Relaxed surfaces of Ti4SiN3 (P63/mmc)

Miller indices refer to the conventional cell with roughly a = 3.0 Å, c = 22.6 Å. A slab's termination, or an adsorbate's site, needn't be the most stable one. Unless it was free, the lattice is the bulk crystal's, which may come from another functional.

A (0001) slab with CO added as an adsorbate (CN42OSi14Ti56), relaxed in r2SCAN with the first 56 atoms held:
114
Lattice="-1.4949 7.768 0 -7.4747 2.5893 0 0 0 35.1883" pbc="T T F"
Si -1.495 0.863 5.963
Si -5.98 3.452 5.963
Si -2.99 3.452 5.963
Si -7.475 6.042 5.963
Si -4.485 6.042 5.963
Si -1.495 6.042 5.963
Si -5.98 8.631 5.963
Ti 0 0 8.126
Ti -4.485 2.589 8.126
Ti -1.495 2.589 8.126
Ti -5.98 5.179 8.126
Ti -2.99 5.179 8.126
Ti -7.475 7.768 8.126
Ti -4.485 7.768 8.126
N -2.99 1.726 9.262
N -7.475 4.316 9.262
N -4.485 4.316 9.262
N -1.495 4.316 9.262
N -5.98 6.905 9.262
N -2.99 6.905 9.262
N -7.475 9.494 9.262
Ti -1.495 0.863 10.484
Ti -5.98 3.452 10.484
Ti -2.99 3.452 10.484
Ti -7.475 6.042 10.484
Ti -4.485 6.042 10.484
Ti -1.495 6.042 10.484
Ti -5.98 8.631 10.484
N 0 0 11.726
N -4.485 2.589 11.726
N -1.495 2.589 11.726
N -5.98 5.179 11.726
N -2.99 5.179 11.726
N -7.475 7.768 11.726
N -4.485 7.768 11.726
Ti -2.99 1.726 12.969
Ti -7.475 4.316 12.969
Ti -4.485 4.316 12.969
Ti -1.495 4.316 12.969
Ti -5.98 6.905 12.969
Ti -2.99 6.905 12.969
Ti -7.475 9.494 12.969
N -1.495 0.863 14.175
N -5.98 3.452 14.175
N -2.99 3.452 14.175
N -7.475 6.042 14.175
N -4.485 6.042 14.175
N -1.495 6.042 14.175
N -5.98 8.631 14.175
Ti 0 0 15.336
Ti -4.485 2.589 15.336
Ti -1.495 2.589 15.336
Ti -5.98 5.179 15.336
Ti -2.99 5.179 15.336
Ti -7.475 7.768 15.336
Ti -4.485 7.768 15.336
Si -2.989 1.726 17.355
Si -7.478 4.312 17.354
Si -4.485 4.32 17.354
Si -1.497 4.317 17.354
Si -5.98 6.906 17.354
Si -2.991 6.906 17.354
Si -7.472 9.493 17.354
Ti -4.483 2.596 19.373
Ti -1.495 2.589 19.377
Ti -5.987 5.177 19.37
Ti -2.994 5.183 19.377
Ti -7.473 7.77 19.378
Ti -4.486 7.77 19.376
Ti -1.496 7.764 19.375
N -1.498 0.864 20.543
N -5.981 3.454 20.548
N -2.992 3.454 20.545
N -7.476 6.044 20.544
N -4.483 6.044 20.544
N -1.497 6.042 20.544
N -5.982 8.631 20.543
Ti -2.996 1.727 21.743
Ti -7.48 4.32 21.741
Ti -4.486 4.318 21.748
Ti -1.499 4.319 21.737
Ti -5.978 6.9 21.741
Ti -7.476 9.491 21.742
Ti -2.979 6.912 21.757
N -4.48 2.589 22.979
N -1.491 2.587 22.983
N -5.983 5.186 22.981
N -2.994 5.178 22.989
N -7.481 7.774 22.985
N -4.488 7.771 22.98
N -1.495 7.764 22.985
Ti -1.497 0.838 24.247
Ti -5.994 3.447 24.203
Ti -2.973 3.447 24.237
Ti -7.466 6.053 24.231
Ti -4.498 6.059 24.239
Ti -5.968 8.644 24.237
Ti -1.527 6.039 24.264
N -7.468 4.316 25.44
N -4.493 4.313 25.411
N -7.476 9.498 25.445
N -2.975 1.716 25.459
N -1.507 4.321 25.468
N -5.982 6.928 25.461
N -2.997 6.894 25.507
Ti -1.485 2.592 26.54
Ti -7.481 7.75 26.545
Ti -4.487 7.786 26.541
Ti -4.502 2.608 26.617
Ti -3.048 5.143 26.605
Ti -5.98 5.162 26.619
Ti -7.361 2.655 26.665
C -6.001 3.442 27.861
O -4.857 4.107 28.1

A (0001) slab with CO added as an adsorbate (CN42OSi14Ti56), relaxed in r2SCAN with the first 56 atoms held:
114
Lattice="-1.4949 7.768 0 -7.4747 2.5893 0 0 0 35.1883" pbc="T T F"
Si -1.495 0.863 5.963
Si -5.98 3.452 5.963
Si -2.99 3.452 5.963
Si -7.475 6.042 5.963
Si -4.485 6.042 5.963
Si -1.495 6.042 5.963
Si -5.98 8.631 5.963
Ti 0 0 8.126
Ti -4.485 2.589 8.126
Ti -1.495 2.589 8.126
Ti -5.98 5.179 8.126
Ti -2.99 5.179 8.126
Ti -7.475 7.768 8.126
Ti -4.485 7.768 8.126
N -2.99 1.726 9.262
N -7.475 4.316 9.262
N -4.485 4.316 9.262
N -1.495 4.316 9.262
N -5.98 6.905 9.262
N -2.99 6.905 9.262
N -7.475 9.494 9.262
Ti -1.495 0.863 10.484
Ti -5.98 3.452 10.484
Ti -2.99 3.452 10.484
Ti -7.475 6.042 10.484
Ti -4.485 6.042 10.484
Ti -1.495 6.042 10.484
Ti -5.98 8.631 10.484
N 0 0 11.726
N -4.485 2.589 11.726
N -1.495 2.589 11.726
N -5.98 5.179 11.726
N -2.99 5.179 11.726
N -7.475 7.768 11.726
N -4.485 7.768 11.726
Ti -2.99 1.726 12.969
Ti -7.475 4.316 12.969
Ti -4.485 4.316 12.969
Ti -1.495 4.316 12.969
Ti -5.98 6.905 12.969
Ti -2.99 6.905 12.969
Ti -7.475 9.494 12.969
N -1.495 0.863 14.175
N -5.98 3.452 14.175
N -2.99 3.452 14.175
N -7.475 6.042 14.175
N -4.485 6.042 14.175
N -1.495 6.042 14.175
N -5.98 8.631 14.175
Ti 0 0 15.336
Ti -4.485 2.589 15.336
Ti -1.495 2.589 15.336
Ti -5.98 5.179 15.336
Ti -2.99 5.179 15.336
Ti -7.475 7.768 15.336
Ti -4.485 7.768 15.336
Si -2.991 1.727 17.353
Si -7.476 4.318 17.354
Si -4.487 4.315 17.354
Si -1.496 4.317 17.354
Si -5.977 6.904 17.354
Si -2.988 6.904 17.354
Si -7.477 9.491 17.354
Ti -0.001 0.001 19.376
Ti -4.488 2.586 19.372
Ti -1.497 2.592 19.377
Ti -5.981 5.178 19.379
Ti -2.991 5.178 19.377
Ti -7.477 7.767 19.375
Ti -4.482 7.767 19.376
N -1.497 0.864 20.548
N -5.98 3.454 20.545
N -2.989 3.452 20.547
N -7.477 6.04 20.546
N -4.487 6.042 20.545
N -1.495 6.039 20.545
N -5.981 8.63 20.547
Ti -2.992 1.727 21.749
Ti -7.477 4.317 21.746
Ti -4.485 4.317 21.735
Ti -5.981 6.896 21.742
Ti -2.99 6.898 21.743
Ti -7.482 9.501 21.742
Ti -1.485 4.315 21.755
N -4.484 2.592 22.975
N -1.495 2.591 22.983
N -5.987 5.18 22.988
N -2.991 5.181 22.98
N -7.477 7.761 22.984
N -4.486 7.766 22.973
N -8.966 10.354 22.979
Ti -1.472 0.861 24.228
Ti -5.961 3.448 24.23
Ti -2.989 3.476 24.238
Ti -4.482 6.051 24.242
Ti -6.006 8.612 24.226
Ti -7.514 6.034 24.29
Ti -1.492 6.036 24.252
N -3.008 1.719 25.329
N -7.487 4.317 25.477
N -4.48 4.346 25.454
N -1.489 4.314 25.531
N -5.996 6.898 25.465
N -2.971 6.894 25.451
N -7.474 9.485 25.462
Ti -0.01 0.009 26.539
Ti -5.984 5.149 26.54
Ti -4.462 2.596 26.563
Ti -2.98 5.188 26.551
Ti -7.388 7.827 26.631
Ti -4.47 7.793 26.566
Ti -1.642 2.501 26.704
C -3.034 1.707 27.927
O -5.722 8.786 27.942
